Relaxed structures from a DFT study of the etch step (*N)2(*NH)SiF + CH2F2(g) → (*N)2SiF2 + *NH(CH2F) (CH2F2 breaking the Si-N back bond (to *NH)) on β-Si3N4(0001) with 6.0 NH2 and 6.0 NH per nm²

They can include metastable forms and reference structures, such as a clean host or a free molecule. Learned potentials proposed many of the starting structures, and made any amorphous part.

A slab (FH43N68Si45), relaxed in r2SCAN+rVV10 with the first 60 atoms held:
157
Lattice="13.1581 0 0 -6.5791 11.3953 0 0 0 22.5" pbc="T T F"
H 10.907 0.976 6
H 6.859 1.361 6
H 1.971 1.461 6
H 4.328 4.775 6
H 0.28 5.159 6
H 8.55 5.26 6
H -2.251 8.573 6
H 6.859 8.958 6
H 1.971 9.058 6
H 4.546 1.866 6.36
H -0.657 2.727 6.36
H 9.269 3.005 6.359
H -2.033 5.664 6.36
H 5.922 6.525 6.36
H 2.689 6.803 6.359
H 4.546 9.463 6.36
H -0.657 10.323 6.36
H -3.89 10.602 6.359
N 8.772 0 7.197
Si 10.487 0.212 7.197
Si 7.731 1.379 7.197
Si 1.52 2.207 7.197
N -0.203 2.392 7.197
N 4.609 2.426 7.197
N 8.752 2.779 7.197
N 2.193 3.798 7.197
Si 3.908 4.011 7.197
Si 1.152 5.177 7.197
Si 8.099 6.006 7.197
N -1.97 6.225 7.197
N 6.376 6.191 7.197
N 2.173 6.577 7.197
N -4.386 7.597 7.197
Si -2.672 7.809 7.197
Si 7.731 8.975 7.197
Si 1.52 9.804 7.197
N -0.203 9.989 7.197
N 4.609 10.023 7.197
N -4.406 10.375 7.197
N 4.386 0 8.649
N 10.985 1.02 8.649
N 1.97 1.372 8.649
N 6.783 1.406 8.649
Si 5.059 1.591 8.649
Si -1.152 2.42 8.649
Si 9.251 3.586 8.649
N -2.193 3.799 8.649
N 4.406 4.818 8.649
N 0.203 5.205 8.649
N 8.549 5.171 8.649
Si -1.52 5.389 8.649
Si 5.427 6.218 8.649
Si 2.672 7.384 8.649
N 4.386 7.597 8.649
N -2.173 8.617 8.649
N 1.97 8.969 8.649
N 6.782 9.003 8.649
Si 5.059 9.188 8.649
Si -1.152 10.017 8.649
Si -3.908 11.183 8.649
N 8.772 0.001 10.131
Si 10.494 0.2 10.103
Si 7.739 1.391 10.102
Si 1.508 2.215 10.089
N -0.218 2.391 10.098
N 4.617 2.414 10.096
N 8.762 2.793 10.096
N 2.193 3.804 10.124
Si 3.914 4.001 10.101
Si 1.158 5.193 10.101
Si 8.085 6.005 10.102
N -1.961 6.211 10.095
N 6.36 6.187 10.095
N 2.18 6.593 10.096
N -4.386 7.595 10.127
Si -2.666 7.797 10.103
Si 7.737 8.984 10.102
Si 1.505 9.805 10.102
N -0.22 9.99 10.096
N 4.617 10.009 10.095
N -4.402 10.389 10.095
N 1.971 1.389 11.536
N 10.991 1.001 11.559
N 6.794 1.419 11.557
Si 5.074 1.583 11.554
Si -1.161 2.403 11.562
Si 9.25 3.602 11.558
N 4.41 4.799 11.559
N 0.215 5.217 11.556
N 8.535 5.175 11.557
Si -1.505 5.388 11.559
Si 5.417 6.206 11.558
Si 2.667 7.403 11.557
N 4.385 7.595 11.649
N -2.173 8.602 11.555
N 1.952 8.975 11.556
N 6.793 9.004 11.552
Si 5.077 9.182 11.556
Si -1.167 10.004 11.557
Si -3.916 11.197 11.556
N 4.383 0 11.652
N -2.187 3.796 11.658
N 4.557 2.454 12.936
N 8.753 2.725 12.938
N 6.421 6.213 12.942
N -2.017 6.26 12.936
N 2.17 6.528 12.94
N -0.158 10.013 12.937
N 4.563 10.048 12.936
N -4.442 10.344 12.93
Si 10.476 0.223 13.022
Si 7.725 1.363 13.018
Si 1.541 2.231 12.967
N -0.148 2.399 12.953
Si 3.896 4.029 13.023
Si 1.14 5.169 13.019
Si 8.119 6.012 13.019
Si -2.686 7.835 13.024
Si 7.717 8.968 13.022
Si 1.536 9.805 13.021
N 8.77 -0.001 13.184
N 2.191 3.802 13.168
N -4.39 7.604 13.18
H 9.508 2.681 13.622
H -0.48 3.09 13.627
H -2.426 5.629 13.624
H 2.921 6.49 13.628
H 6.086 6.898 13.62
H 4.168 9.415 13.629
H -0.516 10.661 13.635
H 4.286 1.824 13.682
H -3.811 10.455 13.716
F 2.027 1.408 14.259
N 10.913 1.124 14.431
N 6.729 1.309 14.435
N 4.329 4.918 14.435
N 0.142 5.077 14.424
N 8.684 5.181 14.426
N -2.238 8.718 14.438
N 6.717 8.882 14.431
N 2.094 8.976 14.431
H 11.895 1.304 14.583
H 6.141 2.11 14.614
H 8.374 4.23 14.564
H 5.303 5.144 14.572
H -0.524 5.818 14.584
H 1.775 8.029 14.577
H -1.255 8.886 14.597
H 6.088 9.658 14.582
H 10.462 0.813 15.279
H 7.232 1.043 15.271
H 3.89 4.602 15.288
H 0.621 4.809 15.272
H 8.628 5.718 15.281
H -2.704 8.423 15.284
H 7.232 8.67 15.275
H 2.052 9.517 15.283

A slab (FH43N68Si45), relaxed in r2SCAN+rVV10 with the first 60 atoms held:
157
Lattice="13.1581 0 0 -6.5791 11.3953 0 0 0 25" pbc="T T F"
H 10.907 0.976 6
H 6.859 1.361 6
H 1.971 1.461 6
H 4.328 4.775 6
H 0.28 5.159 6
H 8.55 5.26 6
H -2.251 8.573 6
H 6.859 8.958 6
H 1.971 9.058 6
H 4.546 1.866 6.36
H -0.657 2.727 6.36
H 9.269 3.005 6.359
H -2.033 5.664 6.36
H 5.922 6.525 6.36
H 2.689 6.803 6.359
H 4.546 9.463 6.36
H -0.657 10.323 6.36
H -3.89 10.602 6.359
N 8.772 0 7.197
Si 10.487 0.212 7.197
Si 7.731 1.379 7.197
Si 1.52 2.207 7.197
N -0.203 2.392 7.197
N 4.609 2.426 7.197
N 8.752 2.779 7.197
N 2.193 3.798 7.197
Si 3.908 4.011 7.197
Si 1.152 5.177 7.197
Si 8.099 6.006 7.197
N -1.97 6.225 7.197
N 6.376 6.191 7.197
N 2.173 6.577 7.197
N -4.386 7.597 7.197
Si -2.672 7.809 7.197
Si 7.731 8.975 7.197
Si 1.52 9.804 7.197
N -0.203 9.989 7.197
N 4.609 10.023 7.197
N -4.406 10.375 7.197
N 4.386 0 8.649
N 10.985 1.02 8.649
N 1.97 1.372 8.649
N 6.783 1.406 8.649
Si 5.059 1.591 8.649
Si -1.152 2.42 8.649
Si 9.251 3.586 8.649
N -2.193 3.799 8.649
N 4.406 4.818 8.649
N 0.203 5.205 8.649
N 8.549 5.171 8.649
Si -1.52 5.389 8.649
Si 5.427 6.218 8.649
Si 2.672 7.384 8.649
N 4.386 7.597 8.649
N -2.173 8.617 8.649
N 1.97 8.969 8.649
N 6.782 9.003 8.649
Si 5.059 9.188 8.649
Si -1.152 10.017 8.649
Si -3.908 11.183 8.649
N 8.772 0.001 10.131
Si 10.493 0.2 10.103
Si 7.739 1.391 10.102
Si 1.508 2.215 10.089
N -0.218 2.391 10.098
N 4.617 2.414 10.096
N 8.762 2.793 10.096
N 2.193 3.804 10.124
Si 3.914 4.001 10.102
Si 1.158 5.193 10.101
Si 8.085 6.005 10.102
N -1.961 6.211 10.095
N 6.36 6.186 10.095
N 2.18 6.593 10.096
N -4.386 7.595 10.127
Si -2.666 7.797 10.103
Si 7.737 8.983 10.102
Si 1.505 9.805 10.102
N -0.22 9.99 10.096
N 4.617 10.009 10.095
N -4.401 10.389 10.095
N 1.971 1.389 11.536
N 10.99 1.001 11.559
N 6.794 1.419 11.557
Si 5.074 1.584 11.554
Si -1.161 2.402 11.563
Si 9.25 3.602 11.558
N 4.41 4.799 11.558
N 0.215 5.217 11.556
N 8.535 5.175 11.557
Si -1.505 5.388 11.559
Si 5.417 6.206 11.558
Si 2.667 7.403 11.557
N 4.385 7.595 11.649
N -2.173 8.603 11.555
N 1.952 8.975 11.557
N 6.793 9.004 11.552
Si 5.076 9.182 11.556
Si -1.166 10.004 11.557
Si -3.915 11.196 11.556
N 4.384 0 11.652
N -2.187 3.796 11.658
N 4.557 2.454 12.935
N 8.753 2.725 12.938
N 6.421 6.213 12.942
N -2.017 6.26 12.936
N 2.169 6.528 12.94
N -0.158 10.012 12.937
N 4.564 10.049 12.936
N -4.442 10.344 12.93
Si 10.476 0.223 13.022
Si 7.725 1.363 13.018
Si 1.541 2.231 12.967
N -0.148 2.398 12.953
Si 3.896 4.029 13.023
Si 1.14 5.169 13.02
Si 8.119 6.012 13.019
Si -2.686 7.836 13.024
Si 7.717 8.968 13.022
Si 1.536 9.805 13.021
N 8.77 -0.001 13.184
N 2.191 3.803 13.168
N -4.39 7.604 13.179
H 9.508 2.681 13.622
H -0.479 3.088 13.627
H -2.427 5.629 13.624
H 2.92 6.491 13.628
H 6.086 6.899 13.619
H 4.169 9.415 13.629
H -0.517 10.659 13.636
H 4.288 1.825 13.683
H -3.811 10.455 13.716
F 2.028 1.408 14.258
N 10.913 1.124 14.431
N 6.729 1.309 14.435
N 4.329 4.918 14.435
N 0.142 5.077 14.424
N 8.684 5.181 14.426
N -2.238 8.718 14.438
N 6.718 8.883 14.431
N 2.094 8.976 14.431
H 11.894 1.303 14.587
H 6.143 2.111 14.617
H 8.375 4.229 14.56
H 5.303 5.144 14.572
H -0.525 5.817 14.583
H 1.775 8.03 14.579
H -1.256 8.883 14.599
H 6.089 9.659 14.584
H 10.458 0.816 15.279
H 7.23 1.039 15.271
H 3.889 4.603 15.289
H 0.62 4.809 15.272
H 8.623 5.715 15.281
H -2.706 8.422 15.283
H 7.233 8.671 15.275
H 2.054 9.518 15.283

A slab (CF3H45N68Si45), relaxed in r2SCAN+rVV10 with the first 60 atoms held:
162
Lattice="13.1581 0 0 -6.5791 11.3953 0 0 0 25" pbc="T T F"
H 10.907 0.976 6
H 6.859 1.361 6
H 1.971 1.461 6
H 4.328 4.775 6
H 0.28 5.159 6
H 8.55 5.26 6
H -2.251 8.573 6
H 6.859 8.958 6
H 1.971 9.058 6
H 4.546 1.866 6.36
H -0.657 2.727 6.36
H 9.269 3.005 6.359
H -2.033 5.664 6.36
H 5.922 6.525 6.36
H 2.689 6.803 6.359
H 4.546 9.463 6.36
H -0.657 10.323 6.36
H -3.89 10.602 6.359
N 8.772 0 7.197
Si 10.487 0.212 7.197
Si 7.731 1.379 7.197
Si 1.52 2.207 7.197
N -0.203 2.392 7.197
N 4.609 2.426 7.197
N 8.752 2.779 7.197
N 2.193 3.798 7.197
Si 3.908 4.011 7.197
Si 1.152 5.177 7.197
Si 8.099 6.006 7.197
N -1.97 6.225 7.197
N 6.376 6.191 7.197
N 2.173 6.577 7.197
N -4.386 7.597 7.197
Si -2.672 7.809 7.197
Si 7.731 8.975 7.197
Si 1.52 9.804 7.197
N -0.203 9.989 7.197
N 4.609 10.023 7.197
N -4.406 10.375 7.197
N 4.386 0 8.649
N 10.985 1.02 8.649
N 1.97 1.372 8.649
N 6.783 1.406 8.649
Si 5.059 1.591 8.649
Si -1.152 2.42 8.649
Si 9.251 3.586 8.649
N -2.193 3.799 8.649
N 4.406 4.818 8.649
N 0.203 5.205 8.649
N 8.549 5.171 8.649
Si -1.52 5.389 8.649
Si 5.427 6.218 8.649
Si 2.672 7.384 8.649
N 4.386 7.597 8.649
N -2.173 8.617 8.649
N 1.97 8.969 8.649
N 6.782 9.003 8.649
Si 5.059 9.188 8.649
Si -1.152 10.017 8.649
Si -3.908 11.183 8.649
N 8.773 0.001 10.132
Si 10.494 0.2 10.104
Si 7.739 1.391 10.102
Si 1.507 2.216 10.087
N -0.219 2.391 10.098
N 4.617 2.415 10.096
N 8.762 2.793 10.096
N 2.192 3.804 10.124
Si 3.914 4.001 10.102
Si 1.158 5.194 10.102
Si 8.085 6.005 10.103
N -1.962 6.21 10.095
N 6.359 6.186 10.096
N 2.18 6.593 10.095
N 8.772 7.595 10.128
Si -2.666 7.796 10.102
Si 7.737 8.984 10.102
Si 1.506 9.806 10.102
N -0.22 9.99 10.096
N 4.617 10.01 10.095
N -4.401 10.388 10.094
N 1.971 1.387 11.533
N 10.99 1.001 11.56
N 6.794 1.418 11.556
Si 5.075 1.585 11.553
Si -1.161 2.402 11.564
Si 9.25 3.602 11.558
N 4.408 4.8 11.559
N 0.216 5.218 11.555
N 8.534 5.175 11.557
Si -1.504 5.388 11.56
Si 5.416 6.205 11.559
Si 2.667 7.402 11.557
N 4.385 7.595 11.649
N -2.174 8.604 11.554
N 1.952 8.975 11.557
N 6.793 9.006 11.553
Si 5.075 9.182 11.556
Si -1.166 10.005 11.557
Si -3.915 11.195 11.555
N 4.384 0.001 11.653
N -2.186 3.796 11.659
N 4.559 2.457 12.934
N 8.754 2.725 12.939
N 6.419 6.21 12.943
N -2.021 6.26 12.934
N 2.17 6.528 12.939
N -0.158 10.014 12.937
N 4.563 10.048 12.937
N -4.438 10.341 12.929
Si 10.478 0.224 13.026
Si 7.726 1.363 13.018
Si 1.541 2.234 12.959
N -0.147 2.395 12.955
Si 3.895 4.031 13.026
Si 1.137 5.17 13.024
Si 8.117 6.011 13.02
Si -2.688 7.835 13.022
Si 7.716 8.967 13.022
Si 1.536 9.804 13.022
N 8.77 -0.001 13.186
N 2.189 3.802 13.167
N 8.766 7.603 13.181
H 9.512 2.677 13.62
H -0.474 3.085 13.633
H -2.425 5.629 13.624
H 2.918 6.492 13.629
H 6.083 6.893 13.622
H 4.163 9.414 13.627
H -0.516 10.662 13.635
H 4.303 1.828 13.685
H -3.789 10.431 13.704
F 2.041 1.398 14.245
N 10.912 1.127 14.432
N 6.728 1.315 14.436
N 4.317 4.913 14.442
N 0.139 5.083 14.42
N 8.684 5.18 14.426
N -2.239 8.72 14.437
N 6.714 8.883 14.429
N 2.093 8.974 14.431
H 11.888 1.331 14.593
H 6.155 2.127 14.614
H 8.38 4.226 14.556
H 5.287 5.142 14.603
H -0.532 5.818 14.583
H 1.775 8.027 14.577
H -1.254 8.88 14.587
H 6.079 9.654 14.578
H 10.453 0.833 15.282
H 7.238 1.053 15.27
H 3.836 4.638 15.286
H 0.586 4.769 15.269
H 8.617 5.711 15.282
H -2.688 8.392 15.282
H 7.223 8.664 15.275
H 2.052 9.515 15.283
H 2.121 1.733 16.456
F 0.284 2.516 16.461
F 2.109 3.707 16.793
C 1.536 2.478 16.992
H 1.453 2.313 18.068

A slab (CF3H45N68Si45), relaxed in r2SCAN+rVV10 with the first 60 atoms held:
162
Lattice="13.1581 0 0 -6.5791 11.3953 0 0 0 25" pbc="T T F"
H 10.907 0.976 6
H 6.859 1.361 6
H 1.971 1.461 6
H 4.328 4.775 6
H 0.28 5.159 6
H 8.55 5.26 6
H -2.251 8.573 6
H 6.859 8.958 6
H 1.971 9.058 6
H 4.546 1.866 6.36
H -0.657 2.727 6.36
H 9.269 3.005 6.359
H -2.033 5.664 6.36
H 5.922 6.525 6.36
H 2.689 6.803 6.359
H 4.546 9.463 6.36
H -0.657 10.323 6.36
H -3.89 10.602 6.359
N 8.772 0 7.197
Si 10.487 0.212 7.197
Si 7.731 1.379 7.197
Si 1.52 2.207 7.197
N -0.203 2.392 7.197
N 4.609 2.426 7.197
N 8.752 2.779 7.197
N 2.193 3.798 7.197
Si 3.908 4.011 7.197
Si 1.152 5.177 7.197
Si 8.099 6.006 7.197
N -1.97 6.225 7.197
N 6.376 6.191 7.197
N 2.173 6.577 7.197
N -4.386 7.597 7.197
Si -2.672 7.809 7.197
Si 7.731 8.975 7.197
Si 1.52 9.804 7.197
N -0.203 9.989 7.197
N 4.609 10.023 7.197
N -4.406 10.375 7.197
N 4.386 0 8.649
N 10.985 1.02 8.649
N 1.97 1.372 8.649
N 6.783 1.406 8.649
Si 5.059 1.591 8.649
Si -1.152 2.42 8.649
Si 9.251 3.586 8.649
N -2.193 3.799 8.649
N 4.406 4.818 8.649
N 0.203 5.205 8.649
N 8.549 5.171 8.649
Si -1.52 5.389 8.649
Si 5.427 6.218 8.649
Si 2.672 7.384 8.649
N 4.386 7.597 8.649
N -2.173 8.617 8.649
N 1.97 8.969 8.649
N 6.782 9.003 8.649
Si 5.059 9.188 8.649
Si -1.152 10.017 8.649
Si -3.908 11.183 8.649
N 8.773 0.002 10.131
Si 10.494 0.201 10.104
Si 7.739 1.391 10.102
Si 1.508 2.216 10.086
N -0.218 2.391 10.099
N 4.616 2.414 10.096
N 8.763 2.792 10.096
N 2.193 3.804 10.122
Si 3.914 4.001 10.101
Si 1.159 5.193 10.101
Si 8.087 6.006 10.102
N -1.962 6.21 10.095
N 6.361 6.188 10.094
N 2.18 6.593 10.096
N -4.386 7.596 10.128
Si -2.666 7.797 10.103
Si 7.736 8.983 10.102
Si 1.505 9.806 10.102
N -0.22 9.991 10.096
N 4.617 10.01 10.095
N -4.402 10.388 10.097
N 1.973 1.389 11.53
N 10.995 1 11.561
N 6.791 1.415 11.554
Si 5.072 1.583 11.554
Si -1.156 2.401 11.567
Si 9.252 3.601 11.558
N 4.409 4.803 11.555
N 0.216 5.217 11.555
N 8.542 5.176 11.553
Si -1.504 5.388 11.56
Si 5.419 6.207 11.558
Si 2.666 7.403 11.558
N -2.174 8.603 11.554
N 1.953 8.976 11.556
N 6.791 9.005 11.552
Si 5.074 9.184 11.558
Si -1.168 10.004 11.558
Si -3.92 11.194 11.56
N -2.183 3.794 11.663
N 4.386 7.596 11.653
N -2.2 11.394 11.656
N 4.56 2.459 12.934
N 8.745 2.728 12.935
N 6.426 6.204 12.937
N -2.009 6.262 12.938
N 2.165 6.536 12.943
N -0.161 10.01 12.938
N 4.56 10.05 12.944
N -4.458 10.348 12.941
Si 10.471 0.229 13.025
Si 7.72 1.363 13.017
Si 1.555 2.24 12.957
N -0.139 2.391 12.961
Si 3.901 4.035 13.021
Si 1.139 5.174 13.021
Si 8.124 6.008 13.017
Si -2.682 7.835 13.026
Si 7.716 8.956 13.019
Si 1.532 9.805 13.019
N 2.194 3.811 13.158
N -4.385 7.601 13.174
N 2.187 11.394 13.18
H 9.498 2.68 13.62
H -0.454 3.105 13.621
H -2.416 5.632 13.628
H 2.918 6.493 13.629
H 6.096 6.888 13.619
H 4.116 9.416 13.609
H -0.519 10.658 13.636
H 4.294 1.834 13.685
H -3.805 10.437 13.713
F 2.085 1.419 14.233
N 10.882 1.147 14.423
N 6.727 1.305 14.434
N 4.327 4.923 14.435
N 0.145 5.064 14.423
N 8.692 5.182 14.425
N -2.246 8.725 14.435
N 6.703 8.833 14.415
N 2.099 8.98 14.429
H 5.983 9.53 14.531
H 11.828 1.453 14.584
H 6.14 2.103 14.624
H 8.377 4.233 14.571
H 5.302 5.143 14.58
H -0.523 5.797 14.608
H 1.784 8.033 14.576
H -1.269 8.9 14.614
H 0.483 0.07 15.132
H 10.403 0.913 15.28
H 7.221 1.019 15.268
H 3.88 4.609 15.285
H 0.602 4.741 15.263
H 8.649 5.722 15.277
H -2.743 8.478 15.278
H 7.189 8.642 15.28
H 2.048 9.523 15.281
C 0.41 0.178 16.213
F 0.212 1.496 16.518
H 6.18 10.995 16.668
F -4.992 11.182 16.774

A slab (CF3H45N68Si45), relaxed in r2SCAN+rVV10 with the first 60 atoms held:
162
Lattice="13.1581 0 0 -6.5791 11.3953 0 0 0 25" pbc="T T F"
H 10.907 0.976 6
H 6.859 1.361 6
H 1.971 1.461 6
H 4.328 4.775 6
H 0.28 5.159 6
H 8.55 5.26 6
H -2.251 8.573 6
H 6.859 8.958 6
H 1.971 9.058 6
H 4.546 1.866 6.36
H -0.657 2.727 6.36
H 9.269 3.005 6.359
H -2.033 5.664 6.36
H 5.922 6.525 6.36
H 2.689 6.803 6.359
H 4.546 9.463 6.36
H -0.657 10.323 6.36
H -3.89 10.602 6.359
N 8.772 0 7.197
Si 10.487 0.212 7.197
Si 7.731 1.379 7.197
Si 1.52 2.207 7.197
N -0.203 2.392 7.197
N 4.609 2.426 7.197
N 8.752 2.779 7.197
N 2.193 3.798 7.197
Si 3.908 4.011 7.197
Si 1.152 5.177 7.197
Si 8.099 6.006 7.197
N -1.97 6.225 7.197
N 6.376 6.191 7.197
N 2.173 6.577 7.197
N -4.386 7.597 7.197
Si -2.672 7.809 7.197
Si 7.731 8.975 7.197
Si 1.52 9.804 7.197
N -0.203 9.989 7.197
N 4.609 10.023 7.197
N -4.406 10.375 7.197
N 4.386 0 8.649
N 10.985 1.02 8.649
N 1.97 1.372 8.649
N 6.783 1.406 8.649
Si 5.059 1.591 8.649
Si -1.152 2.42 8.649
Si 9.251 3.586 8.649
N -2.193 3.799 8.649
N 4.406 4.818 8.649
N 0.203 5.205 8.649
N 8.549 5.171 8.649
Si -1.52 5.389 8.649
Si 5.427 6.218 8.649
Si 2.672 7.384 8.649
N 4.386 7.597 8.649
N -2.173 8.617 8.649
N 1.97 8.969 8.649
N 6.782 9.003 8.649
Si 5.059 9.188 8.649
Si -1.152 10.017 8.649
Si -3.908 11.183 8.649
N 8.773 0.002 10.131
Si 10.495 0.201 10.104
Si 7.739 1.391 10.102
Si 1.508 2.215 10.087
N -0.218 2.391 10.099
N 4.616 2.414 10.096
N 8.763 2.792 10.096
N 2.193 3.804 10.122
Si 3.914 4.001 10.101
Si 1.159 5.193 10.101
Si 8.087 6.006 10.102
N -1.962 6.21 10.095
N 6.361 6.188 10.094
N 2.18 6.593 10.096
N -4.386 7.596 10.126
Si -2.666 7.797 10.103
Si 7.736 8.984 10.102
Si 1.505 9.807 10.102
N -0.22 9.991 10.096
N 4.617 10.01 10.095
N -4.403 10.389 10.097
N 1.973 1.389 11.531
N 10.995 1 11.561
N 6.791 1.415 11.554
Si 5.072 1.583 11.554
Si -1.156 2.401 11.567
Si 9.251 3.601 11.558
N 4.409 4.803 11.555
N 0.217 5.217 11.555
N 8.542 5.176 11.553
Si -1.504 5.388 11.56
Si 5.419 6.207 11.558
Si 2.667 7.403 11.558
N -2.174 8.603 11.554
N 1.953 8.976 11.556
N 6.791 9.005 11.552
Si 5.074 9.184 11.558
Si -1.168 10.004 11.558
Si -3.92 11.194 11.56
N -2.183 3.794 11.663
N 4.386 7.596 11.653
N -2.2 11.394 11.657
N 4.56 2.459 12.933
N 8.743 2.728 12.935
N 6.426 6.203 12.937
N -2.008 6.262 12.938
N 2.165 6.536 12.943
N -0.16 10.009 12.937
N 4.559 10.051 12.944
N -4.458 10.347 12.942
Si 10.471 0.23 13.025
Si 7.719 1.363 13.017
Si 1.555 2.24 12.958
N -0.139 2.391 12.961
Si 3.901 4.035 13.021
Si 1.139 5.174 13.021
Si 8.124 6.008 13.017
Si -2.681 7.834 13.026
Si 7.716 8.955 13.019
Si 1.533 9.805 13.019
N 8.766 -0.001 13.18
N 2.194 3.811 13.159
N -4.384 7.601 13.174
H 9.496 2.682 13.621
H -0.454 3.106 13.621
H -2.414 5.632 13.628
H 2.917 6.494 13.63
H 6.097 6.886 13.62
H 4.116 9.416 13.609
H -0.52 10.656 13.637
H 4.297 1.834 13.686
H -3.8 10.431 13.712
F 2.082 1.42 14.236
N 10.882 1.148 14.424
N 6.726 1.306 14.434
N 4.327 4.923 14.435
N 0.146 5.064 14.424
N 8.692 5.183 14.425
N -2.245 8.724 14.435
N 6.701 8.832 14.413
N 2.099 8.981 14.43
H 5.98 9.528 14.523
H 11.826 1.455 14.586
H 6.142 2.106 14.627
H 8.376 4.236 14.576
H 5.301 5.142 14.582
H -0.522 5.797 14.609
H 1.781 8.034 14.577
H -1.268 8.896 14.615
H 0.501 0.077 15.134
H 10.398 0.92 15.279
H 7.218 1.015 15.268
H 3.877 4.612 15.285
H 0.605 4.742 15.264
H 8.653 5.726 15.276
H -2.741 8.473 15.278
H 7.189 8.654 15.281
H 2.043 9.524 15.281
C 0.355 0.139 16.21
F 0.2 1.449 16.567
H 6.068 10.977 16.579
F -5.109 11.056 16.833

A slab (CF3H45N68Si45), relaxed in r2SCAN+rVV10 with the first 60 atoms held:
162
Lattice="13.1581 0 0 -6.5791 11.3953 0 0 0 25" pbc="T T F"
H 10.907 0.976 6
H 6.859 1.361 6
H 1.971 1.461 6
H 4.328 4.775 6
H 0.28 5.159 6
H 8.55 5.26 6
H -2.251 8.573 6
H 6.859 8.958 6
H 1.971 9.058 6
H 4.546 1.866 6.36
H -0.657 2.727 6.36
H 9.269 3.005 6.359
H -2.033 5.664 6.36
H 5.922 6.525 6.36
H 2.689 6.803 6.359
H 4.546 9.463 6.36
H -0.657 10.323 6.36
H -3.89 10.602 6.359
N 8.772 0 7.197
Si 10.487 0.212 7.197
Si 7.731 1.379 7.197
Si 1.52 2.207 7.197
N -0.203 2.392 7.197
N 4.609 2.426 7.197
N 8.752 2.779 7.197
N 2.193 3.798 7.197
Si 3.908 4.011 7.197
Si 1.152 5.177 7.197
Si 8.099 6.006 7.197
N -1.97 6.225 7.197
N 6.376 6.191 7.197
N 2.173 6.577 7.197
N -4.386 7.597 7.197
Si -2.672 7.809 7.197
Si 7.731 8.975 7.197
Si 1.52 9.804 7.197
N -0.203 9.989 7.197
N 4.609 10.023 7.197
N -4.406 10.375 7.197
N 4.386 0 8.649
N 10.985 1.02 8.649
N 1.97 1.372 8.649
N 6.783 1.406 8.649
Si 5.059 1.591 8.649
Si -1.152 2.42 8.649
Si 9.251 3.586 8.649
N -2.193 3.799 8.649
N 4.406 4.818 8.649
N 0.203 5.205 8.649
N 8.549 5.171 8.649
Si -1.52 5.389 8.649
Si 5.427 6.218 8.649
Si 2.672 7.384 8.649
N 4.386 7.597 8.649
N -2.173 8.617 8.649
N 1.97 8.969 8.649
N 6.782 9.003 8.649
Si 5.059 9.188 8.649
Si -1.152 10.017 8.649
Si -3.908 11.183 8.649
Si 10.518 0.206 10.132
Si 7.744 1.369 10.09
Si 1.503 2.199 10.124
N 4.629 2.421 10.088
N 8.73 2.785 10.077
N 2.186 3.789 10.129
Si 3.904 3.997 10.093
Si 1.152 5.175 10.104
Si 8.076 6.008 10.098
N -1.961 6.243 10.071
N 6.352 6.178 10.096
N 2.174 6.576 10.081
N 8.767 7.591 10.105
Si -2.679 7.814 10.089
Si 7.738 8.972 10.092
Si 1.519 9.795 10.107
N -0.206 9.982 10.09
N 4.63 10.011 10.099
N -4.39 10.366 10.077
N 2.217 11.388 10.131
N -0.235 2.371 10.2
N 10.888 3.846 11.446
N 2.109 1.362 11.511
N 6.81 1.397 11.541
Si 5.1 1.584 11.529
Si 9.196 3.624 11.515
N 4.365 4.805 11.55
Si -1.528 5.403 11.505
Si 2.673 7.368 11.54
N -2.205 8.62 11.537
N 6.804 8.992 11.543
Si 5.091 9.151 11.537
Si -1.149 9.981 11.55
Si -3.852 11.135 11.523
N 0.198 5.177 11.559
N 8.501 5.19 11.556
Si 5.412 6.183 11.559
N 4.389 7.574 11.631
N 1.945 8.935 11.554
N -2.15 11.385 11.64
N 11.01 0.978 11.652
Si -1.276 2.464 11.671
N 4.637 2.503 12.894
N 8.763 2.711 12.901
N -2.01 6.231 12.919
N 2.216 6.431 12.893
N -0.169 9.938 12.942
N 4.578 9.983 12.924
N -4.392 10.307 12.907
Si 7.736 1.345 12.997
Si 3.873 4.021 13.011
Si 1.131 5.108 13.028
Si 8.098 5.999 13.046
N 6.396 6.173 12.957
Si -2.688 7.804 13.002
Si 7.738 8.949 13.005
Si 1.523 9.76 13.024
Si 10.439 0.115 13.078
Si 1.949 1.972 13.088
N 8.774 7.579 13.125
N 2.151 11.356 13.101
N 2.133 3.674 13.19
N -0.915 3.04 13.351
H -1.483 3.876 13.382
F 0.604 1.209 13.519
H -1.306 6.094 13.65
H 2.972 6.375 13.575
H 6.054 6.847 13.641
H 4.282 9.329 13.639
H 4.652 1.932 13.728
H 9.368 2.899 13.691
H -3.741 10.386 13.683
H -0.555 10.536 13.667
F 2.817 1.328 14.283
N 6.789 1.325 14.445
N 4.253 4.89 14.445
N -2.222 8.628 14.441
N 6.759 8.848 14.423
N 8.463 5.226 14.535
N 0.325 5.552 14.488
N 2.014 8.991 14.476
H 5.216 5.13 14.627
H 2.132 7.996 14.554
H -1.242 8.789 14.621
N 10.796 0.479 14.716
C -0.593 2.797 14.728
H 8.078 4.302 14.668
H 6.161 9.626 14.654
H 6.358 2.179 14.77
H 9.429 5.236 14.833
H 0.517 6.486 14.812
H 11.732 0.287 15.034
H -0.633 1.777 15.045
H 0.354 3.236 15.052
H 2.568 9.516 15.136
H 7.216 0.831 15.216
H 10.408 1.267 15.212
H -0.216 5.026 15.15
H 7.249 8.506 15.238
H 3.757 4.609 15.278
H -2.708 8.322 15.272
F -1.592 3.477 15.493
